Relaxed structures from a DFT study of Sb on Al's site at the 1/2⟨110⟩ edge dislocation in Al (Fm-3m)

They can include metastable forms and reference structures, such as a clean host or a free molecule. Learned potentials proposed many of the starting structures, and made any amorphous part.

The defect in the dipole's cell (Al743Sb), relaxed in PBEsol with the first 502 atoms held:
744
Lattice="44.2214 0 0 0.0733 27.8419 2.4589 0 0 9.8355" pbc="T T T"
Al 5.705 1.381 0.748
Al 17.616 1.38 0.744
Al 8.663 1.494 0.717
Al 11.652 1.538 0.703
Al 14.649 1.497 0.713
Al 35.269 0.74 0.849
Al 29.39 0.795 0.841
Al 38.201 0.826 0.834
Al 26.454 0.918 0.82
Al 41.128 0.952 0.814
Al 23.516 1.069 0.798
Al 44.054 1.094 0.795
Al 2.763 1.239 0.775
Al 20.571 1.227 0.774
Al 29.549 7.71 0.784
Al 26.724 7.805 0.781
Al 23.913 7.932 0.781
Al 43.688 7.966 0.775
Al 2.254 8.104 0.787
Al 21.132 8.079 0.795
Al 18.395 8.247 0.841
Al 4.997 8.258 0.827
Al 32.329 0.727 0.852
Al 7.69 8.405 0.917
Al 15.707 8.394 0.939
Al 10.361 8.413 1.019
Al 13.035 8.398 1.031
Al 7.086 3.719 1.524
Al 16.238 3.718 1.517
Al 10.112 3.793 1.476
Al 13.195 3.79 1.47
Al 33.798 3.027 1.644
Al 27.994 3.139 1.628
Al 30.898 3.052 1.641
Al 36.697 3.073 1.636
Al 39.597 3.172 1.621
Al 25.085 3.265 1.61
Al 42.499 3.298 1.605
Al 1.188 3.435 1.587
Al 22.164 3.411 1.589
Al 4.118 3.578 1.564
Al 19.221 3.568 1.561
Al 25.406 10.202 1.598
Al 22.637 10.352 1.61
Al 3.505 10.539 1.625
Al 19.889 10.521 1.634
Al 22.864 17.443 1.628
Al 20.097 17.596 1.641
Al 6.101 17.719 1.649
Al 17.312 17.719 1.646
Al 8.904 17.8 1.65
Al 11.71 17.828 1.65
Al 14.514 17.8 1.649
Al 6.241 10.697 1.658
Al 17.155 10.689 1.668
Al 8.977 10.79 1.696
Al 11.7 10.8 1.716
Al 14.421 10.78 1.704
Al 11.655 6.036 2.095
Al 8.524 6.027 2.199
Al 14.783 6.018 2.173
Al 5.454 5.922 2.335
Al 17.883 5.912 2.322
Al 32.364 5.342 2.441
Al 29.497 5.393 2.436
Al 35.23 5.352 2.439
Al 38.097 5.42 2.431
Al 26.625 5.492 2.425
Al 40.967 5.527 2.42
Al 23.745 5.62 2.411
Al 43.842 5.652 2.407
Al 2.512 5.784 2.388
Al 20.845 5.761 2.386
Al 24.095 12.63 2.425
Al 21.346 12.799 2.448
Al 24.37 19.717 2.442
Al 1.468 26.739 2.443
Al 22.008 26.727 2.445
Al 4.394 26.88 2.424
Al 19.069 26.879 2.423
Al 7.321 27.003 2.404
Al 16.133 27.007 2.401
Al 4.802 12.976 2.467
Al 18.598 12.964 2.473
Al 7.563 13.094 2.491
Al 10.326 13.146 2.512
Al 13.083 13.143 2.515
Al 15.841 13.085 2.497
Al 21.592 19.866 2.459
Al 4.633 19.992 2.464
Al 18.784 19.995 2.46
Al 7.463 20.091 2.46
Al 10.297 20.148 2.455
Al 13.13 20.15 2.454
Al 15.961 20.096 2.456
Al 27.911 26.417 2.5
Al 24.955 26.569 2.469
Al 42.76 26.595 2.463
Al 22.045 1.147 3.245
Al 1.297 1.166 3.244
Al 4.233 1.311 3.221
Al 19.095 1.305 3.219
Al 7.181 1.444 3.191
Al 16.135 1.446 3.186
Al 10.153 1.526 3.166
Al 13.155 1.528 3.164
Al 28.135 7.753 3.241
Al 25.316 7.866 3.239
Al 0.865 8.034 3.237
Al 22.517 8.003 3.244
Al 33.799 0.723 3.311
Al 30.859 0.752 3.307
Al 36.736 0.776 3.302
Al 27.922 0.852 3.29
Al 39.665 0.886 3.283
Al 24.986 0.992 3.268
Al 42.591 1.023 3.263
Al 3.632 8.179 3.261
Al 19.757 8.16 3.271
Al 6.349 8.34 3.325
Al 17.047 8.333 3.343
Al 22.78 15.08 3.26
Al 20.027 15.244 3.281
Al 6.145 15.385 3.292
Al 17.263 15.379 3.293
Al 8.927 15.467 3.3
Al 11.709 15.494 3.305
Al 14.488 15.464 3.302
Al 26.151 21.96 3.344
Al 23.22 22.108 3.301
Al 3.112 22.243 3.283
Al 20.329 22.245 3.282
Al 5.983 22.359 3.272
Al 8.851 22.444 3.263
Al 14.583 22.448 3.261
Al 17.453 22.364 3.269
Al 11.717 22.477 3.258
Al 9.027 8.428 3.433
Al 11.697 8.394 3.499
Al 14.37 8.41 3.452
Al 11.652 3.796 3.923
Al 2.65 3.506 4.036
Al 20.697 3.488 4.035
Al 17.735 3.647 4
Al 5.596 3.651 4.005
Al 8.59 3.769 3.958
Al 14.726 3.768 3.95
Al 32.348 3.03 4.102
Al 35.247 3.042 4.1
Al 29.447 3.089 4.094
Al 38.147 3.118 4.088
Al 26.541 3.199 4.078
Al 41.047 3.233 4.072
Al 23.627 3.337 4.059
Al 43.952 3.366 4.055
Al 26.798 10.138 4.054
Al 24.019 10.274 4.062
Al 21.261 10.434 4.079
Al 2.13 10.458 4.072
Al 4.874 10.62 4.099
Al 18.521 10.609 4.109
Al 15.787 10.747 4.146
Al 7.609 10.757 4.136
Al 24.239 17.359 4.075
Al 21.483 17.522 4.095
Al 4.702 17.663 4.107
Al 18.706 17.662 4.103
Al 7.502 17.765 4.108
Al 10.307 17.821 4.109
Al 13.113 17.821 4.108
Al 15.914 17.766 4.107
Al 24.828 24.307 4.126
Al 1.567 24.467 4.101
Al 21.895 24.46 4.102
Al 4.472 24.598 4.084
Al 18.979 24.6 4.082
Al 7.372 24.71 4.068
Al 16.072 24.715 4.065
Al 10.271 24.779 4.057
Al 13.17 24.782 4.056
Al 10.341 10.801 4.169
Al 13.059 10.794 4.173
Al 10.096 6.039 4.586
Al 13.213 6.032 4.57
Al 6.968 5.985 4.738
Al 16.353 5.978 4.715
Al 19.376 5.836 4.822
Al 3.973 5.853 4.828
Al 11.724 27.094 4.846
Al 33.797 5.339 4.899
Al 28.062 5.438 4.89
Al 30.931 5.361 4.898
Al 36.663 5.38 4.894
Al 39.532 5.47 4.885
Al 25.187 5.554 4.878
Al 42.403 5.588 4.873
Al 1.063 5.718 4.858
Al 22.299 5.689 4.859
Al 25.473 12.552 4.875
Al 22.72 12.714 4.894
Al 3.424 12.899 4.914
Al 19.973 12.884 4.919
Al 6.181 13.042 4.938
Al 17.221 13.032 4.944
Al 22.986 19.793 4.912
Al 20.191 19.933 4.919
Al 6.047 20.046 4.921
Al 17.374 20.05 4.917
Al 8.88 20.126 4.916
Al 14.546 20.129 4.914
Al 11.713 20.156 4.913
Al 26.432 26.49 4.943
Al 23.481 26.648 4.915
Al 44.226 26.667 4.911
Al 2.931 26.811 4.892
Al 20.538 26.804 4.893
Al 5.857 26.946 4.872
Al 17.601 26.947 4.871
Al 8.787 27.05 4.854
Al 14.664 27.054 4.852
Al 8.945 13.128 4.961
Al 14.462 13.121 4.967
Al 11.705 13.151 4.976
Al 29.393 26.355 4.975
Al 8.663 1.494 5.635
Al 11.652 1.538 5.621
Al 14.649 1.497 5.631
Al 26.454 0.919 5.738
Al 41.128 0.952 5.732
Al 23.516 1.069 5.716
Al 44.054 1.094 5.713
Al 2.763 1.239 5.692
Al 20.571 1.227 5.692
Al 5.705 1.381 5.666
Al 17.616 1.38 5.662
Al 29.549 7.71 5.702
Al 26.724 7.805 5.698
Al 23.913 7.932 5.698
Al 43.688 7.966 5.693
Al 2.254 8.104 5.704
Al 21.132 8.079 5.712
Al 4.997 8.258 5.745
Al 24.154 14.994 5.707
Al 21.405 15.164 5.73
Al 4.758 15.325 5.746
Al 18.647 15.317 5.747
Al 21.772 22.178 5.749
Al 4.548 22.304 5.736
Al 18.89 22.308 5.734
Al 7.418 22.407 5.726
Al 16.018 22.412 5.723
Al 10.284 22.468 5.719
Al 13.15 22.47 5.718
Al 32.329 0.727 5.77
Al 35.269 0.74 5.767
Al 29.39 0.795 5.759
Al 38.201 0.826 5.752
Al 18.395 8.247 5.759
Al 7.69 8.405 5.835
Al 7.536 15.433 5.756
Al 15.876 15.428 5.757
Al 10.318 15.488 5.762
Al 13.099 15.486 5.763
Al 24.678 22.036 5.776
Al 10.361 8.413 5.937
Al 13.035 8.397 5.948
Al 15.707 8.394 5.856
Al 7.086 3.719 6.442
Al 16.238 3.718 6.435
Al 10.112 3.792 6.393
Al 13.195 3.789 6.388
Al 27.994 3.139 6.546
Al 39.597 3.172 6.539
Al 25.085 3.265 6.528
Al 42.499 3.298 6.522
Al 1.188 3.435 6.505
Al 22.164 3.411 6.507
Al 4.118 3.578 6.481
Al 19.221 3.568 6.479
Al 25.406 10.202 6.516
Al 22.637 10.352 6.528
Al 3.505 10.539 6.543
Al 22.864 17.443 6.545
Al 20.435 24.532 6.55
Al 5.922 24.658 6.534
Al 17.525 24.662 6.532
Al 8.822 24.752 6.52
Al 11.72 24.79 6.514
Al 14.621 24.756 6.518
Al 33.798 3.027 6.561
Al 30.898 3.052 6.558
Al 36.697 3.073 6.554
Al 19.889 10.521 6.552
Al 6.241 10.697 6.576
Al 17.155 10.689 6.586
Al 8.977 10.79 6.614
Al 11.7 10.8 6.634
Al 14.421 10.78 6.622
Al 20.097 17.596 6.559
Al 6.101 17.719 6.567
Al 17.312 17.719 6.564
Al 8.904 17.8 6.567
Al 11.71 17.828 6.567
Al 14.514 17.8 6.566
Al 26.307 24.227 6.601
Al 23.359 24.385 6.572
Al 3.02 24.534 6.551
Al 11.655 6.036 7.013
Al 8.525 6.027 7.116
Al 14.782 6.018 7.09
Al 17.883 5.912 7.24
Al 38.097 5.42 7.349
Al 26.625 5.492 7.343
Al 40.967 5.527 7.338
Al 23.745 5.62 7.328
Al 43.842 5.652 7.325
Al 2.512 5.784 7.306
Al 20.845 5.761 7.304
Al 5.454 5.922 7.253
Al 24.095 12.63 7.343
Al 4.394 26.88 7.342
Al 19.069 26.879 7.341
Al 7.321 27.003 7.321
Al 16.133 27.007 7.319
Al 10.255 27.081 7.307
Al 13.195 27.084 7.307
Al 32.364 5.342 7.358
Al 29.497 5.393 7.354
Al 35.23 5.352 7.356
Al 21.346 12.799 7.365
Al 4.802 12.976 7.385
Al 18.598 12.964 7.391
Al 7.563 13.094 7.408
Al 10.326 13.146 7.43
Al 13.083 13.143 7.433
Al 15.841 13.085 7.415
Al 24.37 19.717 7.36
Al 21.592 19.866 7.376
Al 4.633 19.992 7.382
Al 18.784 19.995 7.377
Al 7.463 20.091 7.377
Al 10.297 20.148 7.373
Al 13.13 20.15 7.372
Al 15.961 20.096 7.374
Al 27.911 26.417 7.418
Al 24.955 26.569 7.387
Al 42.76 26.595 7.38
Al 1.468 26.739 7.361
Al 22.008 26.727 7.363
Al 4.233 1.311 8.139
Al 19.095 1.305 8.136
Al 7.181 1.444 8.108
Al 16.135 1.446 8.104
Al 10.153 1.526 8.083
Al 13.154 1.528 8.081
Al 33.799 0.723 8.229
Al 30.859 0.752 8.224
Al 36.736 0.776 8.219
Al 27.922 0.852 8.207
Al 39.665 0.886 8.2
Al 24.986 0.992 8.185
Al 42.591 1.023 8.18
Al 22.045 1.147 8.163
Al 1.297 1.166 8.161
Al 28.135 7.753 8.158
Al 25.316 7.866 8.156
Al 0.865 8.034 8.155
Al 22.518 8.003 8.161
Al 3.632 8.179 8.178
Al 19.757 8.159 8.188
Al 6.349 8.34 8.242
Al 22.78 15.08 8.178
Al 20.027 15.244 8.198
Al 6.145 15.385 8.21
Al 17.263 15.379 8.211
Al 8.927 15.467 8.218
Al 11.709 15.494 8.223
Al 14.488 15.464 8.22
Al 23.22 22.108 8.219
Al 3.112 22.243 8.201
Al 20.329 22.245 8.2
Al 5.983 22.359 8.19
Al 8.851 22.444 8.18
Al 14.583 22.448 8.178
Al 17.453 22.364 8.187
Al 11.717 22.477 8.176
Al 17.047 8.334 8.26
Al 26.151 21.96 8.262
Al 9.026 8.428 8.35
Al 11.697 8.394 8.416
Al 14.37 8.41 8.369
Al 11.652 3.796 8.841
Al 17.735 3.647 8.917
Al 5.597 3.651 8.922
Al 8.59 3.769 8.875
Al 14.726 3.768 8.867
Al 32.348 3.03 9.02
Al 35.247 3.042 9.017
Al 29.447 3.089 9.011
Al 38.147 3.118 9.005
Al 26.541 3.199 8.996
Al 41.047 3.233 8.989
Al 23.627 3.337 8.976
Al 43.952 3.366 8.972
Al 2.649 3.506 8.953
Al 20.697 3.488 8.953
Al 26.798 10.138 8.971
Al 24.019 10.274 8.979
Al 21.261 10.434 8.996
Al 2.13 10.458 8.99
Al 4.874 10.62 9.017
Al 18.522 10.609 9.026
Al 24.239 17.359 8.993
Al 21.483 17.522 9.012
Al 4.702 17.663 9.024
Al 18.706 17.662 9.021
Al 7.502 17.765 9.025
Al 10.307 17.821 9.026
Al 13.113 17.821 9.025
Al 15.914 17.766 9.024
Al 24.828 24.307 9.044
Al 1.567 24.467 9.018
Al 21.895 24.46 9.019
Al 4.472 24.598 9.001
Al 18.979 24.6 8.999
Al 7.372 24.71 8.985
Al 16.072 24.715 8.983
Al 10.271 24.779 8.975
Al 13.17 24.782 8.974
Al 15.787 10.747 9.063
Al 7.609 10.757 9.053
Al 10.341 10.801 9.086
Al 13.059 10.794 9.09
Al 10.095 6.039 9.503
Al 13.213 6.032 9.488
Al 16.352 5.978 9.631
Al 19.376 5.836 9.739
Al 3.973 5.853 9.745
Al 6.968 5.985 9.654
Al 33.797 5.339 9.816
Al 28.062 5.438 9.807
Al 30.931 5.361 9.815
Al 36.663 5.38 9.811
Al 39.532 5.47 9.802
Al 25.187 5.554 9.795
Al 42.403 5.588 9.79
Al 1.063 5.718 9.775
Al 22.299 5.689 9.777
Al 25.473 12.552 9.792
Al 22.72 12.714 9.812
Al 3.424 12.899 9.832
Al 19.973 12.884 9.837
Al 22.986 19.793 9.829
Al 20.191 19.933 9.836
Al 6.047 20.046 9.838
Al 17.374 20.05 9.834
Al 8.88 20.126 9.833
Al 14.546 20.129 9.831
Al 11.713 20.156 9.83
Al 23.481 26.648 9.833
Al 44.226 26.667 9.828
Al 2.931 26.811 9.81
Al 20.538 26.804 9.81
Al 5.857 26.946 9.79
Al 17.601 26.948 9.788
Al 8.787 27.05 9.771
Al 11.724 27.094 9.764
Al 14.664 27.054 9.77
Al 6.181 13.042 9.855
Al 17.221 13.032 9.861
Al 8.945 13.128 9.878
Al 14.462 13.122 9.884
Al 11.705 13.151 9.893
Al 29.393 26.355 9.893
Al 26.432 26.49 9.86
Al 24.154 14.994 10.624
Al 21.405 15.164 10.648
Al 7.418 22.407 10.643
Al 16.018 22.412 10.64
Al 10.284 22.468 10.636
Al 13.15 22.47 10.635
Al 4.758 15.325 10.664
Al 18.647 15.317 10.664
Al 7.536 15.433 10.673
Al 15.876 15.428 10.674
Al 10.318 15.488 10.68
Al 13.099 15.486 10.681
Al 24.677 22.036 10.693
Al 21.772 22.178 10.667
Al 4.548 22.304 10.654
Al 18.89 22.308 10.651
Al 17.525 24.662 11.449
Al 8.822 24.751 11.437
Al 11.72 24.79 11.431
Al 14.621 24.756 11.435
Al 26.307 24.227 11.519
Al 23.359 24.385 11.489
Al 3.02 24.534 11.468
Al 20.435 24.532 11.468
Al 5.922 24.658 11.452
Al 10.255 27.081 12.225
Al 13.195 27.084 12.224
Al 32.378 7.657 0.787
Al 35.211 7.665 0.785
Al 38.049 7.727 0.78
Al 40.878 7.832 0.775
Al 31.044 17.029 1.53
Al 33.721 17.027 1.519
Al 30.991 10.007 1.592
Al 33.792 9.975 1.593
Al 36.602 10.003 1.594
Al 28.193 10.083 1.593
Al 39.411 10.093 1.594
Al 42.2 10.23 1.595
Al 0.752 10.378 1.605
Sb 36.534 17.037 1.55
Al 28.331 17.111 1.565
Al 39.358 17.14 1.595
Al 25.605 17.273 1.602
Al 42.044 17.292 1.618
Al 0.552 17.454 1.637
Al 3.314 17.599 1.646
Al 32.452 19.425 2.196
Al 35.128 19.549 2.193
Al 29.781 19.417 2.286
Al 37.843 19.54 2.321
Al 32.405 12.325 2.395
Al 35.182 12.298 2.402
Al 29.626 12.376 2.4
Al 37.972 12.355 2.408
Al 26.854 12.481 2.409
Al 40.745 12.503 2.411
Al 43.514 12.652 2.425
Al 2.049 12.816 2.444
Al 27.098 19.546 2.389
Al 40.535 19.572 2.414
Al 43.268 19.731 2.455
Al 1.826 19.868 2.465
Al 30.871 26.316 2.53
Al 33.866 26.291 2.537
Al 36.864 26.34 2.519
Al 39.822 26.455 2.49
Al 30.963 7.678 3.244
Al 33.795 7.655 3.246
Al 36.63 7.691 3.243
Al 39.465 7.776 3.237
Al 42.286 7.897 3.233
Al 31.041 14.687 3.186
Al 33.807 14.669 3.177
Al 28.279 14.767 3.209
Al 39.313 14.787 3.216
Al 25.527 14.91 3.234
Al 42.08 14.931 3.242
Al 36.56 14.603 3.251
Al 0.616 15.094 3.266
Al 3.375 15.253 3.281
Al 41.547 21.984 3.33
Al 0.234 22.117 3.299
Al 38.564 21.897 3.433
Al 29.19 21.827 3.461
Al 32.311 21.789 3.588
Al 35.415 21.84 3.591
Al 32.427 17.025 3.979
Al 29.704 17.058 4.007
Al 26.973 17.186 4.043
Al 29.591 10.039 4.051
Al 32.392 9.987 4.05
Al 35.197 9.986 4.055
Al 38.007 10.046 4.056
Al 40.805 10.162 4.051
Al 43.589 10.302 4.056
Al 35.134 17 4.07
Al 37.936 17.067 4.098
Al 40.658 17.216 4.064
Al 43.392 17.374 4.09
Al 1.925 17.528 4.102
Al 42.871 24.328 4.12
Al 30.803 24.045 4.214
Al 33.855 24.043 4.238
Al 36.938 24.082 4.202
Al 27.793 24.15 4.163
Al 39.936 24.197 4.158
Al 33.8 19.428 4.638
Al 31.122 19.407 4.691
Al 36.474 19.399 4.687
Al 28.445 19.464 4.801
Al 39.166 19.51 4.819
Al 31.015 12.343 4.853
Al 33.795 12.318 4.853
Al 36.578 12.326 4.876
Al 28.239 12.422 4.862
Al 39.358 12.437 4.866
Al 42.132 12.574 4.874
Al 0.671 12.734 4.892
Al 25.742 19.635 4.88
Al 41.885 19.657 4.9
Al 0.429 19.801 4.922
Al 3.227 19.933 4.925
Al 41.294 26.526 4.937
Al 32.364 26.294 4.997
Al 35.37 26.304 4.988
Al 38.346 26.391 4.968
Al 32.419 14.667 5.636
Al 32.379 7.661 5.704
Al 35.212 7.666 5.704
Al 38.048 7.729 5.699
Al 40.877 7.836 5.693
Al 29.658 14.718 5.656
Al 35.176 14.656 5.673
Al 37.944 14.718 5.691
Al 26.901 14.833 5.68
Al 40.705 14.848 5.685
Al 43.461 15.011 5.713
Al 1.995 15.176 5.732
Al 1.675 22.181 5.75
Al 27.648 21.885 5.848
Al 40.066 21.915 5.831
Al 43.006 22.05 5.771
Al 37.001 21.807 5.941
Al 30.756 21.793 5.998
Al 33.857 21.791 6.05
Al 31.068 17.03 6.447
Al 33.777 17.017 6.445
Al 30.99 10.007 6.508
Al 33.794 9.982 6.509
Al 36.602 10.007 6.515
Al 28.193 10.082 6.511
Al 39.407 10.102 6.509
Al 42.2 10.229 6.511
Al 0.752 10.378 6.522
Al 36.527 17.032 6.463
Al 28.339 17.111 6.483
Al 39.293 17.129 6.498
Al 25.607 17.272 6.519
Al 42.018 17.292 6.535
Al 0.543 17.453 6.555
Al 3.312 17.599 6.564
Al 29.291 24.083 6.647
Al 38.436 24.113 6.636
Al 41.403 24.255 6.597
Al 0.11 24.398 6.569
Al 32.33 24.033 6.692
Al 35.409 24.041 6.67
Al 32.461 19.42 7.117
Al 35.14 19.428 7.104
Al 29.786 19.414 7.203
Al 37.821 19.424 7.199
Al 32.402 12.321 7.31
Al 35.185 12.32 7.322
Al 29.625 12.374 7.316
Al 37.97 12.383 7.328
Al 26.854 12.481 7.327
Al 40.75 12.496 7.326
Al 43.515 12.65 7.341
Al 27.1 19.546 7.306
Al 40.513 19.573 7.331
Al 2.05 12.816 7.361
Al 43.259 19.73 7.372
Al 1.823 19.868 7.383
Al 30.874 26.313 7.448
Al 36.861 26.336 7.435
Al 39.818 26.449 7.409
Al 33.872 26.286 7.452
Al 42.287 7.895 8.15
Al 31.034 14.683 8.103
Al 33.788 14.657 8.101
Al 36.558 14.695 8.137
Al 28.277 14.767 8.126
Al 39.333 14.775 8.14
Al 30.962 7.677 8.162
Al 33.795 7.654 8.162
Al 36.63 7.689 8.159
Al 39.465 7.776 8.153
Al 25.526 14.91 8.152
Al 42.087 14.924 8.159
Al 0.618 15.094 8.181
Al 3.376 15.253 8.199
Al 0.231 22.116 8.217
Al 38.53 21.834 8.345
Al 41.542 21.978 8.252
Al 29.19 21.825 8.378
Al 32.317 21.787 8.501
Al 35.402 21.82 8.458
Al 35.132 17.041 8.836
Al 32.423 17.014 8.899
Al 29.703 17.058 8.92
Al 37.926 17.08 8.864
Al 29.59 10.038 8.968
Al 32.388 9.98 8.965
Al 35.196 9.981 8.967
Al 38.008 10.041 8.966
Al 40.81 10.153 8.966
Al 43.59 10.301 8.974
Al 26.973 17.186 8.96
Al 40.654 17.199 8.978
Al 43.389 17.374 9.002
Al 1.925 17.528 9.018
Al 42.87 24.326 9.04
Al 30.802 24.044 9.131
Al 33.864 24.043 9.149
Al 27.792 24.15 9.081
Al 36.93 24.073 9.111
Al 39.92 24.174 9.069
Al 31.126 19.405 9.608
Al 33.809 19.423 9.569
Al 36.481 19.504 9.575
Al 28.447 19.463 9.716
Al 39.159 19.467 9.748
Al 31.01 12.34 9.772
Al 33.783 12.292 9.767
Al 36.578 12.315 9.774
Al 28.237 12.421 9.78
Al 39.373 12.408 9.778
Al 42.137 12.569 9.794
Al 0.673 12.733 9.81
Al 25.742 19.635 9.798
Al 41.88 19.651 9.815
Al 0.428 19.801 9.837
Al 3.227 19.933 9.842
Al 32.368 26.292 9.913
Al 35.371 26.304 9.905
Al 38.344 26.39 9.88
Al 41.29 26.52 9.851
Al 35.145 14.584 10.55
Al 37.969 14.64 10.572
Al 29.653 14.716 10.573
Al 32.406 14.664 10.556
Al 26.9 14.833 10.598
Al 40.714 14.845 10.607
Al 43.465 15.008 10.63
Al 1.996 15.176 10.65
Al 40.051 21.899 10.74
Al 43.002 22.048 10.688
Al 1.674 22.181 10.667
Al 27.65 21.884 10.766
Al 30.76 21.793 10.914
Al 36.964 21.855 10.881
Al 33.842 21.818 10.957
Al 38.443 24.129 11.546
Al 41.4 24.253 11.508
Al 0.11 24.398 11.486
Al 32.323 24.04 11.61
Al 29.291 24.083 11.564
Al 35.396 24.059 11.603
